Relaxed crystal structures

Rb2CuFeCl6 (Fm-3m), relaxed in r2SCAN+U+rVV10:
{"group": "Fm-3m", "cell": {"a": 9.784}, "sites": [["Rb", "8c", 0.25, 0.25, 0.25], ["Cu", "4b", 0.5, 0.5, 0.5], ["Fe", "4a", 0, 0, 0], ["Cl", "24e", 0.2475, 0, 0]]}

Rb2CuFeCl6 (I4/mmm), relaxed in HSE06:
{"group": "I4/mmm", "cell": {"a": 7.291, "c": 9.517}, "sites": [["Rb", "4d", 0, 0.5, 0.25], ["Cu", "2a", 0, 0, 0], ["Fe", "2b", 0, 0, 0.5], ["Cl", "4e", 0, 0, 0.2406], ["Cl", "8h", 0.2698, 0.2698, 0]]}

Rb2FeAuCl6 (I4/mmm), relaxed in r2SCAN+U+rVV10:
{"group": "I4/mmm", "cell": {"a": 7.29, "c": 9.793}, "sites": [["Rb", "4d", 0, 0.5, 0.25], ["Au", "2a", 0, 0, 0], ["Fe", "2b", 0, 0, 0.5], ["Cl", "4e", 0, 0, 0.2484], ["Cl", "8h", 0.2695, 0.2695, 0]]}

Rb2FeAuCl6 (C2/m), relaxed in r2SCAN+U+rVV10:
{"group": "C2/m", "cell": {"a": 12.066, "b": 7.17, "c": 7.719, "beta": 128.45}, "sites": [["Rb", "4i", 0.2453, 0, 0.7385], ["Fe", "2a", 0, 0, 0], ["Au", "2d", 0, 0.5, 0.5], ["Cl", "4i", 0.2559, 0, 0.3249], ["Cl", "8j", 0.0333, 0.232, 0.8178]]}

FeZrCl6 (C2/c), relaxed in r2SCAN+U+rVV10:
{"group": "C2/c", "cell": {"a": 6.277, "b": 10.874, "c": 11.744, "beta": 90.38}, "sites": [["Fe", "4e", 0, 0.1679, 0.25], ["Zr", "4e", 0, 0.5039, 0.25], ["Cl", "8f", 0.148, 0.3348, 0.3693], ["Cl", "8f", 0.1754, 0.0099, 0.3696], ["Cl", "8f", 0.1747, 0.3427, 0.8729]]}

Rb2CuFeCl6 (I4/mmm), relaxed in r2SCAN+U+rVV10:
{"group": "I4/mmm", "cell": {"a": 6.852, "c": 10.202}, "sites": [["Rb", "4d", 0, 0.5, 0.25], ["Cu", "2a", 0, 0, 0], ["Fe", "2b", 0, 0, 0.5], ["Cl", "4e", 0, 0, 0.2717], ["Cl", "8h", 0.2378, 0.2378, 0]]}

Rb2CuFeCl6 (C2/m), relaxed in r2SCAN+U+rVV10:
{"group": "C2/m", "cell": {"a": 12.091, "b": 6.829, "c": 6.087, "beta": 91.07}, "sites": [["Rb", "4i", 0.6714, 0, 0.2331], ["Cu", "2a", 0, 0, 0], ["Fe", "2c", 0, 0, 0.5], ["Cl", "4i", 0.1718, 0, 0.3051], ["Cl", "8j", 0.9242, 0.2389, 0.2201]]}

Rb2AgFeCl6 (I4/mmm), relaxed in r2SCAN+U+rVV10:
{"group": "I4/mmm", "cell": {"a": 7.14, "c": 10.022}, "sites": [["Rb", "4d", 0, 0.5, 0.25], ["Ag", "2a", 0, 0, 0], ["Fe", "2b", 0, 0, 0.5], ["Cl", "4e", 0, 0, 0.2608], ["Cl", "8h", 0.263, 0.263, 0]]}
